Relaxed structures from a DFT study of tricarbonyl(2,3-dimethylbutadiene)ruthenium adsorbed on β-Si3N4(0001) with 6.0 F and 6.0 NH per nm²

They can include metastable forms and reference structures, such as a clean host or a free molecule. Learned potentials proposed many of the starting structures, and made any amorphous part.

A slab (C9F9H37N60O3RuSi45), relaxed in r2SCAN+rVV10 with the first 60 atoms held:
164
Lattice="13.1581 0 0 -6.5791 11.3953 0 0 0 29" pbc="T T F"
H 10.907 0.976 5
H 6.859 1.361 5
H 1.971 1.461 5
H 4.328 4.775 5
H 0.28 5.159 5
H 8.55 5.26 5
H -2.251 8.573 5
H 6.859 8.957 5
H 1.971 9.058 5
H 4.546 1.866 5.36
H -0.657 2.727 5.36
H 9.268 3.005 5.359
H -2.033 5.664 5.36
H 5.922 6.525 5.36
H 2.689 6.803 5.359
H 4.546 9.463 5.36
H -0.657 10.323 5.36
H -3.89 10.602 5.359
N 8.772 0 6.197
Si 10.487 0.212 6.197
Si 7.731 1.379 6.197
Si 1.52 2.207 6.197
N -0.203 2.392 6.197
N 4.609 2.426 6.197
N 8.752 2.779 6.197
N 2.193 3.798 6.197
Si 3.908 4.011 6.197
Si 1.152 5.177 6.197
Si 8.099 6.006 6.197
N -1.97 6.225 6.197
N 6.376 6.191 6.197
N 2.173 6.577 6.197
N -4.386 7.597 6.197
Si -2.672 7.809 6.197
Si 7.731 8.975 6.197
Si 1.52 9.804 6.197
N -0.203 9.989 6.197
N 4.609 10.023 6.197
N -4.406 10.375 6.197
N 4.386 0 7.649
N 10.985 1.02 7.649
N 1.97 1.372 7.649
N 6.782 1.406 7.649
Si 5.059 1.591 7.649
Si -1.152 2.42 7.649
Si 9.251 3.586 7.649
N -2.193 3.799 7.649
N 4.406 4.818 7.649
N 0.203 5.205 7.649
N 8.549 5.171 7.649
Si -1.52 5.389 7.649
Si 5.427 6.218 7.649
Si 2.672 7.384 7.649
N 4.386 7.597 7.649
N -2.173 8.617 7.649
N 1.97 8.969 7.649
N 6.782 9.003 7.649
Si 5.059 9.188 7.649
Si -1.152 10.017 7.649
Si -3.908 11.183 7.649
N 8.771 0 9.104
Si 10.488 0.202 9.092
Si 7.737 1.386 9.093
Si 1.511 2.211 9.093
N -0.217 2.387 9.104
N 4.622 2.415 9.105
N 8.755 2.795 9.103
N 2.194 3.798 9.104
Si 3.911 3.999 9.094
Si 1.161 5.184 9.092
Si 8.089 6.01 9.092
N -1.958 6.214 9.104
N 6.36 6.185 9.105
N 2.177 6.593 9.105
N -4.386 7.597 9.105
Si -2.669 7.798 9.09
Si 7.739 8.983 9.092
Si 1.509 9.808 9.093
N -0.218 9.984 9.103
N 4.621 10.013 9.105
N -4.404 10.392 9.103
N 10.948 1.03 10.534
N 1.995 1.398 10.536
N 6.793 1.377 10.538
N 4.373 4.823 10.54
N 0.216 5.169 10.537
N 8.576 5.198 10.537
N -2.205 8.624 10.531
N 1.99 8.995 10.539
N 6.794 8.968 10.536
Si 5.075 1.588 10.573
Si -1.161 2.405 10.57
Si 9.247 3.602 10.568
Si -1.5 5.385 10.568
Si 5.416 6.204 10.572
Si 2.664 7.402 10.572
Si 5.077 9.188 10.574
Si -1.161 10.006 10.571
Si -3.915 11.199 10.57
N 4.385 -0.001 10.669
N -2.191 3.798 10.669
N 4.386 7.598 10.676
N -0.141 2.349 11.945
N 8.693 2.748 11.943
N 6.44 6.15 11.946
N -1.966 6.295 11.943
N 2.108 6.542 11.946
N -0.144 9.965 11.947
N 4.617 10.104 11.947
N -4.47 10.338 11.946
Si 10.463 0.235 11.981
Si 7.729 1.357 11.982
Si 1.545 2.217 11.982
N 4.607 2.492 11.951
Si 3.887 4.022 11.985
Si 1.149 5.148 11.982
Si 8.126 6.015 11.98
Si -2.689 7.824 11.971
Si 7.729 8.945 11.978
Si 1.541 9.82 11.983
N 8.772 0.003 12.132
N 2.193 3.797 12.134
N -4.381 7.595 12.14
H 4.609 1.95 12.809
H -0.613 2.542 12.82
H 9.147 3.019 12.806
H -1.934 5.773 12.81
H 5.973 6.391 12.811
H 2.55 6.826 12.812
H 4.665 9.593 12.82
H -0.606 10.279 12.795
H -3.979 10.586 12.797
F 10.911 1.093 13.247
F -2.22 8.669 13.236
F 6.759 8.898 13.245
F 6.785 1.348 13.262
F 2.043 1.403 13.258
F 4.345 4.87 13.256
F 0.19 5.13 13.257
F 8.621 5.206 13.265
F 2.042 8.999 13.256
O -2.122 11.311 14.332
O 6.565 11.29 14.938
H -3.312 7.125 15.053
C -2.863 10.939 15.132
H 7.795 7.336 15.156
C -5.632 10.96 15.465
H -1.76 7.766 15.611
C -2.722 7.369 15.934
H 6.432 8.001 16.061
C 7.409 7.527 16.156
H -2.53 6.437 16.477
Ru -4.097 10.422 16.483
H 7.261 6.562 16.651
C -3.414 8.323 16.857
C -4.831 8.378 16.982
H -1.605 9.315 17.458
C 2.634 0.6 17.551
C -2.667 9.245 17.669
C -5.349 9.329 17.928
H 6.736 9.478 17.923
O 2.733 1.509 18.239
H -2.914 9.366 18.717
H -4.896 9.415 18.908

A slab (C9F9H37N60O3RuSi45), relaxed in r2SCAN+rVV10 with the first 60 atoms held:
164
Lattice="13.1581 0 0 -6.5791 11.3953 0 0 0 29" pbc="T T F"
H 10.907 0.976 5
H 6.859 1.361 5
H 1.971 1.461 5
H 4.328 4.775 5
H 0.28 5.159 5
H 8.55 5.26 5
H -2.251 8.573 5
H 6.859 8.957 5
H 1.971 9.058 5
H 4.546 1.866 5.36
H -0.657 2.727 5.36
H 9.268 3.005 5.359
H -2.033 5.664 5.36
H 5.922 6.525 5.36
H 2.689 6.803 5.359
H 4.546 9.463 5.36
H -0.657 10.323 5.36
H -3.89 10.602 5.359
N 8.772 0 6.197
Si 10.487 0.212 6.197
Si 7.731 1.379 6.197
Si 1.52 2.207 6.197
N -0.203 2.392 6.197
N 4.609 2.426 6.197
N 8.752 2.779 6.197
N 2.193 3.798 6.197
Si 3.908 4.011 6.197
Si 1.152 5.177 6.197
Si 8.099 6.006 6.197
N -1.97 6.225 6.197
N 6.376 6.191 6.197
N 2.173 6.577 6.197
N -4.386 7.597 6.197
Si -2.672 7.809 6.197
Si 7.731 8.975 6.197
Si 1.52 9.804 6.197
N -0.203 9.989 6.197
N 4.609 10.023 6.197
N -4.406 10.375 6.197
N 4.386 0 7.649
N 10.985 1.02 7.649
N 1.97 1.372 7.649
N 6.782 1.406 7.649
Si 5.059 1.591 7.649
Si -1.152 2.42 7.649
Si 9.251 3.586 7.649
N -2.193 3.799 7.649
N 4.406 4.818 7.649
N 0.203 5.205 7.649
N 8.549 5.171 7.649
Si -1.52 5.389 7.649
Si 5.427 6.218 7.649
Si 2.672 7.384 7.649
N 4.386 7.597 7.649
N -2.173 8.617 7.649
N 1.97 8.969 7.649
N 6.782 9.003 7.649
Si 5.059 9.188 7.649
Si -1.152 10.017 7.649
Si -3.908 11.183 7.649
N 8.772 -0.001 9.104
Si 10.488 0.202 9.093
Si 7.738 1.385 9.093
Si 1.51 2.21 9.094
N -0.219 2.387 9.104
N 4.622 2.415 9.105
N 8.754 2.794 9.104
N 2.193 3.798 9.105
Si 3.91 3.999 9.091
Si 1.16 5.184 9.091
Si 8.089 6.01 9.092
N -1.958 6.215 9.104
N 6.361 6.185 9.104
N 2.176 6.592 9.101
N -4.386 7.597 9.105
Si -2.669 7.8 9.093
Si 7.739 8.983 9.093
Si 1.509 9.808 9.092
N -0.219 9.983 9.105
N 4.621 10.012 9.105
N -4.403 10.392 9.105
N 10.948 1.028 10.536
N 1.997 1.4 10.539
N 6.794 1.371 10.537
N 4.369 4.827 10.533
N 0.214 5.174 10.533
N 8.573 5.196 10.536
N -2.207 8.625 10.538
N 1.992 8.993 10.536
N 6.793 8.968 10.537
Si 5.077 1.591 10.575
Si -1.163 2.406 10.572
Si 9.244 3.601 10.57
Si -1.504 5.386 10.569
Si 5.417 6.203 10.569
Si 2.666 7.4 10.566
Si 5.077 9.185 10.571
Si -1.162 10.004 10.572
Si -3.913 11.2 10.572
N 4.387 0.001 10.675
N -2.194 3.799 10.67
N 4.386 7.596 10.674
N -0.144 2.357 11.944
N 4.618 2.505 11.948
N 8.69 2.742 11.946
N 6.44 6.153 11.943
N -1.971 6.295 11.944
N 2.113 6.538 11.94
N -0.141 9.948 11.948
N 4.612 10.096 11.945
N -4.47 10.341 11.947
Si 10.465 0.23 11.982
Si 7.728 1.349 11.982
Si 1.54 2.216 11.985
Si 3.885 4.029 11.978
Si 1.148 5.146 11.975
Si 8.126 6.016 11.98
Si -2.693 7.826 11.982
Si 7.727 8.948 11.982
Si 1.547 9.813 11.982
N 2.193 3.796 12.141
N -4.385 7.597 12.135
N 2.193 11.392 12.134
H 4.657 2.002 12.827
H -0.605 2.57 12.822
H 9.144 3.015 12.809
H -1.958 5.764 12.806
H 5.974 6.399 12.807
H 2.626 6.766 12.781
H 4.646 9.576 12.813
H -0.604 10.211 12.809
H -4.035 10.63 12.814
F 4.337 4.909 13.232
F 0.181 5.141 13.241
F 10.924 1.069 13.255
F 6.768 1.323 13.255
F 2.025 1.394 13.262
F 8.623 5.199 13.256
F -2.229 8.659 13.261
F 6.767 8.922 13.256
F 2.045 8.992 13.258
H 3.091 6.891 14.846
H 1.027 7.002 14.852
O 4.096 2.661 15.078
O -0.368 2.95 15.054
H 4.523 6.199 15.623
C 3.272 3.187 15.68
C 0.51 3.361 15.671
H -0.441 6.491 15.685
C 3.605 6.759 15.797
C 0.546 6.932 15.825
H 3.883 7.753 16.161
H 0.399 7.952 16.195
Ru 1.932 4.003 16.769
C 2.755 6.076 16.825
C 1.333 6.156 16.836
H 4.421 5.091 17.763
H -0.412 5.353 17.8
C 3.357 5.276 17.859
C 0.667 5.422 17.878
C 1.851 2.647 18.108
H 3.019 5.376 18.883
H 1.03 5.478 18.897
O 1.803 1.877 18.953

A slab (C9F9H37N60O3RuSi45), relaxed in r2SCAN+rVV10 with the first 60 atoms held:
164
Lattice="13.1581 0 0 -6.5791 11.3953 0 0 0 29" pbc="T T F"
H 10.907 0.976 5
H 6.859 1.361 5
H 1.971 1.461 5
H 4.328 4.775 5
H 0.28 5.159 5
H 8.55 5.26 5
H -2.251 8.573 5
H 6.859 8.957 5
H 1.971 9.058 5
H 4.546 1.866 5.36
H -0.657 2.727 5.36
H 9.268 3.005 5.359
H -2.033 5.664 5.36
H 5.922 6.525 5.36
H 2.689 6.803 5.359
H 4.546 9.463 5.36
H -0.657 10.323 5.36
H -3.89 10.602 5.359
N 8.772 0 6.197
Si 10.487 0.212 6.197
Si 7.731 1.379 6.197
Si 1.52 2.207 6.197
N -0.203 2.392 6.197
N 4.609 2.426 6.197
N 8.752 2.779 6.197
N 2.193 3.798 6.197
Si 3.908 4.011 6.197
Si 1.152 5.177 6.197
Si 8.099 6.006 6.197
N -1.97 6.225 6.197
N 6.376 6.191 6.197
N 2.173 6.577 6.197
N -4.386 7.597 6.197
Si -2.672 7.809 6.197
Si 7.731 8.975 6.197
Si 1.52 9.804 6.197
N -0.203 9.989 6.197
N 4.609 10.023 6.197
N -4.406 10.375 6.197
N 4.386 0 7.649
N 10.985 1.02 7.649
N 1.97 1.372 7.649
N 6.782 1.406 7.649
Si 5.059 1.591 7.649
Si -1.152 2.42 7.649
Si 9.251 3.586 7.649
N -2.193 3.799 7.649
N 4.406 4.818 7.649
N 0.203 5.205 7.649
N 8.549 5.171 7.649
Si -1.52 5.389 7.649
Si 5.427 6.218 7.649
Si 2.672 7.384 7.649
N 4.386 7.597 7.649
N -2.173 8.617 7.649
N 1.97 8.969 7.649
N 6.782 9.003 7.649
Si 5.059 9.188 7.649
Si -1.152 10.017 7.649
Si -3.908 11.183 7.649
N 8.771 0 9.104
Si 10.488 0.202 9.093
Si 7.738 1.387 9.092
Si 1.51 2.21 9.094
N -0.218 2.387 9.104
N 4.621 2.415 9.104
N 8.756 2.795 9.104
N 2.193 3.798 9.105
Si 3.91 3.999 9.093
Si 1.16 5.184 9.092
Si 8.088 6.01 9.092
N -1.958 6.215 9.103
N 6.36 6.185 9.105
N 2.177 6.593 9.104
N -4.387 7.598 9.104
Si -2.67 7.799 9.091
Si 7.739 8.984 9.093
Si 1.509 9.808 9.091
N -0.219 9.983 9.103
N 4.62 10.012 9.105
N -4.403 10.392 9.105
N 10.948 1.029 10.536
N 1.992 1.397 10.538
N 6.793 1.378 10.536
N 4.373 4.821 10.539
N 0.215 5.175 10.537
N 8.573 5.198 10.536
N -2.206 8.622 10.535
N 1.991 8.995 10.536
N 6.794 8.974 10.54
Si 5.075 1.588 10.572
Si -1.164 2.406 10.569
Si 9.246 3.604 10.569
Si -1.502 5.387 10.568
Si 5.416 6.202 10.572
Si 2.664 7.401 10.57
Si 5.077 9.186 10.572
Si -1.163 10.003 10.569
Si -3.913 11.199 10.573
N 4.387 -0.001 10.667
N -2.192 3.8 10.668
N 4.386 7.596 10.675
N -0.145 2.358 11.944
N 4.601 2.489 11.949
N 8.695 2.747 11.945
N 6.437 6.148 11.947
N -1.97 6.294 11.944
N 2.11 6.542 11.947
N -0.144 9.952 11.945
N 4.608 10.097 11.945
Si 10.463 0.232 11.983
Si 7.729 1.36 11.979
Si 1.541 2.216 11.984
Si 3.884 4.021 11.983
Si 1.148 5.149 11.982
Si 8.124 6.016 11.981
Si -2.696 7.822 11.976
Si 7.731 8.953 11.984
Si 1.542 9.822 11.976
N -4.459 10.339 11.951
N 8.77 0.004 12.134
N 2.19 3.798 12.136
N 8.77 7.596 12.133
H 4.571 1.937 12.8
H -0.615 2.578 12.813
H 9.135 3.024 12.814
H -1.96 5.764 12.806
H 5.971 6.387 12.813
H 2.595 6.791 12.8
H 4.646 9.579 12.814
H -0.609 10.251 12.795
H -3.981 10.603 12.806
F 6.767 1.351 13.247
F 2.051 9 13.249
F 10.93 1.071 13.254
F 2.027 1.401 13.261
F 4.34 4.872 13.254
F 0.191 5.135 13.26
F 8.625 5.2 13.256
F -2.238 8.654 13.255
F 6.769 8.925 13.256
O -2.092 11.298 14.318
H 0.428 7.854 14.781
H -1.265 7.607 15.209
C -1.358 11.085 15.181
O 8.662 1.095 15.53
H 2.317 8.514 15.511
C -0.251 7.624 15.601
C 7.782 0.48 15.931
H -0.014 6.615 15.955
C 2.406 8.719 16.575
C -0.148 8.588 16.745
H 3.144 9.509 16.718
Ru -0.213 10.815 16.672
H -2.272 8.808 16.992
H 2.794 7.819 17.064
C 1.101 9.095 17.206
C -1.317 9.07 17.432
C 5.549 0.727 17.8
C 1.052 10.025 18.298
O 5.071 1.476 18.521
H -1.33 9.114 18.515
H 1.981 10.525 18.547
H 0.413 9.831 19.15

A slab (C9F9H37N60O3RuSi45), relaxed in r2SCAN+rVV10 with the first 60 atoms held:
164
Lattice="13.1581 0 0 -6.5791 11.3953 0 0 0 29" pbc="T T F"
H 10.907 0.976 5
H 6.859 1.361 5
H 1.971 1.461 5
H 4.328 4.775 5
H 0.28 5.159 5
H 8.55 5.26 5
H -2.251 8.573 5
H 6.859 8.957 5
H 1.971 9.058 5
H 4.546 1.866 5.36
H -0.657 2.727 5.36
H 9.268 3.005 5.359
H -2.033 5.664 5.36
H 5.922 6.525 5.36
H 2.689 6.803 5.359
H 4.546 9.463 5.36
H -0.657 10.323 5.36
H -3.89 10.602 5.359
N 8.772 0 6.197
Si 10.487 0.212 6.197
Si 7.731 1.379 6.197
Si 1.52 2.207 6.197
N -0.203 2.392 6.197
N 4.609 2.426 6.197
N 8.752 2.779 6.197
N 2.193 3.798 6.197
Si 3.908 4.011 6.197
Si 1.152 5.177 6.197
Si 8.099 6.006 6.197
N -1.97 6.225 6.197
N 6.376 6.191 6.197
N 2.173 6.577 6.197
N -4.386 7.597 6.197
Si -2.672 7.809 6.197
Si 7.731 8.975 6.197
Si 1.52 9.804 6.197
N -0.203 9.989 6.197
N 4.609 10.023 6.197
N -4.406 10.375 6.197
N 4.386 0 7.649
N 10.985 1.02 7.649
N 1.97 1.372 7.649
N 6.782 1.406 7.649
Si 5.059 1.591 7.649
Si -1.152 2.42 7.649
Si 9.251 3.586 7.649
N -2.193 3.799 7.649
N 4.406 4.818 7.649
N 0.203 5.205 7.649
N 8.549 5.171 7.649
Si -1.52 5.389 7.649
Si 5.427 6.218 7.649
Si 2.672 7.384 7.649
N 4.386 7.597 7.649
N -2.173 8.617 7.649
N 1.97 8.969 7.649
N 6.782 9.003 7.649
Si 5.059 9.188 7.649
Si -1.152 10.017 7.649
Si -3.908 11.183 7.649
N 8.772 -0.001 9.104
Si 10.489 0.201 9.092
Si 7.74 1.386 9.093
Si 1.51 2.212 9.092
N -0.218 2.388 9.104
N 4.622 2.417 9.104
N 8.756 2.795 9.106
N 2.194 3.8 9.104
Si 3.91 4.001 9.094
Si 1.161 5.185 9.091
Si 8.087 6.009 9.094
N -1.959 6.214 9.104
N 6.359 6.185 9.105
N 2.176 6.593 9.104
N -4.387 7.597 9.105
Si -2.67 7.798 9.092
Si 7.738 8.982 9.093
Si 1.509 9.807 9.091
N -0.219 9.984 9.102
N 4.62 10.011 9.104
N -4.403 10.39 9.104
N 10.952 1.025 10.536
N 1.997 1.4 10.534
N 6.796 1.374 10.538
N 4.373 4.825 10.539
N 0.215 5.175 10.534
N 8.567 5.197 10.541
N -2.207 8.624 10.536
N 1.986 8.991 10.537
N 6.792 8.971 10.538
Si 5.08 1.59 10.569
Si -1.163 2.405 10.571
Si 9.242 3.603 10.574
Si -1.502 5.387 10.57
Si 5.416 6.206 10.574
Si 2.663 7.398 10.573
Si 5.075 9.184 10.571
Si -1.165 10.005 10.566
Si -3.912 11.201 10.567
N 4.387 0.002 10.667
N -2.194 3.799 10.675
N 4.383 7.596 10.67
N -0.138 2.353 11.943
N 4.614 2.497 11.945
N -1.968 6.299 11.945
N -0.148 9.962 11.942
N 4.605 10.088 11.947
N -4.463 10.343 11.941
Si 10.468 0.226 11.981
Si 7.729 1.351 11.984
Si 1.548 2.217 11.98
N 8.688 2.745 11.95
Si 3.89 4.025 11.983
Si 1.15 5.144 11.977
Si 8.118 6.021 11.985
N 6.432 6.164 11.953
N 2.112 6.539 11.953
Si -2.695 7.828 11.981
Si 7.729 8.954 11.982
Si 1.539 9.821 11.975
N 8.774 0 12.13
N 2.196 3.796 12.134
N -4.387 7.6 12.135
H 4.648 1.975 12.812
H -0.605 2.587 12.81
H 9.135 3.02 12.817
H -1.971 5.763 12.804
H 5.968 6.454 12.807
H 2.628 6.769 12.795
H 4.62 9.549 12.805
H -0.606 10.256 12.796
H -4.037 10.638 12.811
F 10.941 1.073 13.243
F 0.171 5.096 13.237
F 6.764 1.316 13.254
F 2.045 1.398 13.255
F 4.343 4.858 13.263
F 8.627 5.202 13.256
F -2.228 8.662 13.26
F 2.007 8.999 13.257
F 6.786 8.952 13.263
O 4.417 7.718 14.416
H 0.763 7.247 14.699
H -0.118 9.089 15.025
C 3.935 8.271 15.305
O 9.172 0.437 15.444
H 1.838 6 15.353
C 1.025 6.688 15.595
H 0.161 6.075 15.868
C 2.816 10.8 15.89
C -0.233 9.415 16.058
H -0.214 10.506 16.087
H -1.224 9.095 16.395
C 1.405 7.565 16.748
Ru 3.003 9.098 16.741
C 0.817 8.846 16.965
H 2.994 6.279 17.412
C 2.443 7.178 17.665
C 4.451 9.493 17.935
C 1.329 9.595 18.082
H 0.995 10.623 18.164
H 2.317 7.333 18.729
O 5.292 9.699 18.683
H 1.484 9.107 19.037
